Relaxed structures from a DFT study of SiH3(NMe2) adsorbed on bare W(110)

They can include metastable forms and reference structures, such as a clean host or a free molecule. Learned potentials proposed many of the starting structures, and made any amorphous part.

A slab (C2H9NSiW64), relaxed in r2SCAN+rVV10 with the first 32 atoms held:
77
Lattice="10.9511 0 0 -3.6504 10.3248 0 0 0 28" pbc="T T F"
W 0.913 1.291 5
W 3.65 1.291 5
W 6.388 1.291 5
W 9.126 1.291 5
W 0 3.872 5
W 2.738 3.872 5
W 5.476 3.872 5
W 8.213 3.872 5
W -0.913 6.453 5
W 1.825 6.453 5
W 4.563 6.453 5
W 7.301 6.453 5
W -1.825 9.034 5
W 0.913 9.034 5
W 3.65 9.034 5
W 6.388 9.034 5
W 0 0 7.235
W 2.738 0 7.235
W 5.476 0 7.235
W 8.213 0 7.235
W -0.913 2.581 7.235
W 1.825 2.581 7.235
W 4.563 2.581 7.235
W 7.301 2.581 7.235
W -1.825 5.162 7.235
W 0.913 5.162 7.235
W 3.65 5.162 7.235
W 6.388 5.162 7.235
W -2.738 7.744 7.235
W 0 7.744 7.235
W 2.738 7.744 7.235
W 5.476 7.744 7.235
W 0.908 1.29 9.48
W 3.644 1.272 9.458
W 6.381 1.295 9.482
W 9.126 1.292 9.475
W -0.002 3.874 9.47
W 2.738 3.851 9.467
W 5.466 3.887 9.482
W 8.201 3.88 9.484
W 1.833 6.449 9.48
W -0.91 6.454 9.475
W 4.58 6.455 9.476
W 7.311 6.46 9.468
W -1.825 9.034 9.484
W 0.919 9.032 9.48
W 3.647 9.037 9.474
W 6.388 9.037 9.482
W 0.005 0.003 11.65
W 2.74 0.003 11.631
W 8.215 0.002 11.643
W -0.91 2.581 11.639
W 1.809 2.579 11.63
W 7.331 2.566 11.625
W -1.812 5.17 11.631
W 0.892 5.166 11.64
W -2.733 7.748 11.636
W 0.004 7.746 11.644
W 2.728 7.763 11.649
W 5.481 7.756 11.618
W 1.835 10.313 11.648
W 4.573 2.571 11.696
W 3.614 5.199 11.687
W 6.42 5.166 11.749
H 5.11 2.462 13.454
H 3.556 5.512 13.486
Si 4.552 4.09 13.722
N 6.173 4.894 14.019
H 7.235 3.058 14.233
H 5.31 6.808 14.343
C 7.15 4.035 14.719
H 8.136 4.506 14.705
C 6.06 6.152 14.791
H 7.024 6.667 14.785
H 3.999 3.849 15.087
H 6.836 3.875 15.758
H 5.768 5.939 15.827

A slab (C2H9NSiW64), relaxed in r2SCAN+rVV10 with the first 32 atoms held:
77
Lattice="10.9511 0 0 -3.6504 10.3248 0 0 0 28" pbc="T T F"
W 0.913 1.291 5
W 3.65 1.291 5
W 6.388 1.291 5
W 9.126 1.291 5
W 0 3.872 5
W 2.738 3.872 5
W 5.476 3.872 5
W 8.213 3.872 5
W -0.913 6.453 5
W 1.825 6.453 5
W 4.563 6.453 5
W 7.301 6.453 5
W -1.825 9.034 5
W 0.913 9.034 5
W 3.65 9.034 5
W 6.388 9.034 5
W 0 0 7.235
W 2.738 0 7.235
W 5.476 0 7.235
W 8.213 0 7.235
W -0.913 2.581 7.235
W 1.825 2.581 7.235
W 4.563 2.581 7.235
W 7.301 2.581 7.235
W -1.825 5.162 7.235
W 0.913 5.162 7.235
W 3.65 5.162 7.235
W 6.388 5.162 7.235
W -2.738 7.744 7.235
W 0 7.744 7.235
W 2.738 7.744 7.235
W 5.476 7.744 7.235
W 0.904 1.293 9.484
W 3.644 1.27 9.459
W 6.382 1.296 9.486
W 9.12 1.295 9.48
W -0.002 3.874 9.473
W 2.74 3.858 9.479
W 5.466 3.878 9.465
W 8.207 3.876 9.486
W 1.837 6.444 9.484
W -0.906 6.45 9.476
W 4.576 6.457 9.476
W 7.317 6.466 9.459
W -1.824 9.034 9.486
W 0.917 9.028 9.475
W 3.648 9.036 9.473
W 6.384 9.042 9.483
W 8.208 0.013 11.649
W 10.948 0.002 11.648
W 1.801 2.582 11.626
W 10.022 2.581 11.649
W -1.802 5.156 11.643
W -2.735 7.747 11.629
W 0.005 7.741 11.64
W 5.469 7.767 11.623
W -0.915 10.32 11.629
W 1.838 10.301 11.643
W 4.556 2.543 11.686
W 7.311 2.569 11.664
W 0.9 5.161 11.652
W 3.602 5.202 11.719
W 6.417 5.181 11.683
W 2.735 7.757 11.653
H 4.26 2.606 13.465
H 3.687 5.146 13.537
H 6.323 5.338 13.479
Si 5.131 4.095 13.556
N 5.344 3.934 15.237
H 4.728 1.927 15.354
H 6.052 5.904 15.465
C 4.93 2.775 16.007
C 5.731 5.058 16.073
H 4.027 2.985 16.594
H 5.727 2.487 16.701
H 6.562 4.775 16.729
H 4.895 5.388 16.702

A slab (C2H9NSiW64), relaxed in rev-vdW-DF2 with the first 32 atoms held:
77
Lattice="10.9873 0 0 -3.6624 10.3589 0 0 0 28.0924" pbc="T T F"
W 0.916 1.295 5.016
W 3.662 1.295 5.016
W 6.409 1.295 5.016
W 9.156 1.295 5.016
W 0 3.885 5.016
W 2.747 3.885 5.016
W 5.494 3.885 5.016
W 8.24 3.885 5.016
W -0.916 6.474 5.016
W 1.831 6.474 5.016
W 4.578 6.474 5.016
W 7.325 6.474 5.016
W -1.831 9.064 5.016
W 0.916 9.064 5.016
W 3.662 9.064 5.016
W 6.409 9.064 5.016
W 0 0 7.259
W 2.747 0 7.259
W 5.494 0 7.259
W 8.24 0 7.259
W -0.916 2.59 7.259
W 1.831 2.59 7.259
W 4.578 2.59 7.259
W 7.325 2.59 7.259
W -1.831 5.179 7.259
W 0.916 5.179 7.259
W 3.662 5.179 7.259
W 6.409 5.179 7.259
W -2.747 7.77 7.259
W 0 7.77 7.259
W 2.747 7.77 7.259
W 5.494 7.77 7.259
W 0.901 1.283 9.485
W 3.656 1.3 9.515
W 6.393 1.306 9.511
W 9.15 1.296 9.502
W 0.006 3.881 9.509
W 2.758 3.877 9.498
W 5.486 3.889 9.515
W 8.244 3.884 9.498
W -0.911 6.471 9.505
W 1.837 6.47 9.509
W 4.585 6.492 9.485
W 7.331 6.472 9.508
W -1.827 9.059 9.508
W 0.917 9.061 9.498
W 3.659 9.069 9.502
W 6.408 9.065 9.513
W 8.238 0.002 11.674
W 1.807 2.581 11.719
W 7.345 2.596 11.669
W 10.056 2.597 11.674
W -1.822 5.18 11.681
W 0.891 5.197 11.683
W 3.662 5.205 11.719
W 6.434 5.186 11.653
W -2.744 7.767 11.679
W 0.002 7.761 11.681
W 2.735 7.782 11.674
W 5.494 7.774 11.662
W -0.914 10.333 11.653
W 1.832 10.338 11.669
W 7.32 10.357 11.662
W 4.639 2.547 11.792
H 1.871 2.395 13.535
H 3.859 5.207 13.534
Si 2.929 3.756 13.692
N 4.416 2.706 14.078
H 3.285 0.917 14.351
H 5.719 4.373 14.353
H 5.013 0.794 14.78
C 4.128 1.451 14.809
H 6.417 2.786 14.78
C 5.5 3.399 14.81
H 2.368 4.152 15.026
H 3.882 1.674 15.864
H 5.208 3.554 15.865

A slab (C2H9NSiW64), relaxed in vdW-DF2 with the first 32 atoms held:
77
Lattice="11.2424 0 0 -3.7475 10.5994 0 0 0 28.7448" pbc="T T F"
W 0.937 1.325 5.133
W 3.747 1.325 5.133
W 6.558 1.325 5.133
W 9.369 1.325 5.133
W 0 3.975 5.133
W 2.811 3.975 5.133
W 5.622 3.975 5.133
W 8.431 3.975 5.133
W -0.937 6.625 5.133
W 1.873 6.625 5.133
W 4.684 6.625 5.133
W 7.495 6.625 5.133
W -1.874 9.274 5.133
W 0.937 9.274 5.133
W 3.747 9.274 5.133
W 6.558 9.274 5.133
W 0 0 7.428
W 2.811 0 7.428
W 5.622 0 7.428
W 8.431 0 7.428
W -0.937 2.65 7.428
W 1.873 2.65 7.428
W 4.684 2.65 7.428
W 7.495 2.65 7.428
W -1.874 5.299 7.428
W 0.937 5.299 7.428
W 3.747 5.299 7.428
W 6.558 5.299 7.428
W -2.811 7.95 7.428
W 0 7.95 7.428
W 2.811 7.95 7.428
W 5.622 7.95 7.428
W 0.923 1.315 9.71
W 3.74 1.334 9.745
W 6.541 1.337 9.734
W 9.364 1.326 9.725
W 0.008 3.969 9.733
W 2.823 3.966 9.732
W 5.61 3.979 9.745
W 8.435 3.974 9.72
W -0.933 6.622 9.727
W 1.882 6.619 9.733
W 4.689 6.641 9.71
W 7.501 6.622 9.731
W -1.869 9.27 9.731
W 0.939 9.272 9.72
W 3.745 9.279 9.725
W 6.557 9.275 9.737
W 8.429 0.002 11.947
W 7.515 2.657 11.942
W 10.293 2.656 11.947
W 6.582 5.311 11.923
W 2.8 7.959 11.947
W 5.623 7.955 11.936
W -0.939 10.573 11.923
W 1.874 10.578 11.943
W 7.49 10.596 11.936
W 1.847 2.647 12.012
W -1.865 5.3 11.954
W 0.902 5.324 11.951
W 3.741 5.326 12.012
W -2.808 7.948 11.953
W 0.002 7.941 11.954
W 4.763 2.594 12.079
H 1.934 2.513 13.856
H 3.899 5.288 13.856
Si 2.982 3.854 14.036
N 4.461 2.807 14.47
H 3.343 1 14.761
H 5.797 4.462 14.759
H 5.043 0.909 15.249
C 4.156 1.547 15.231
C 5.549 3.514 15.231
H 6.444 2.888 15.25
H 2.376 4.283 15.327
H 3.873 1.792 16.262
H 5.224 3.703 16.261
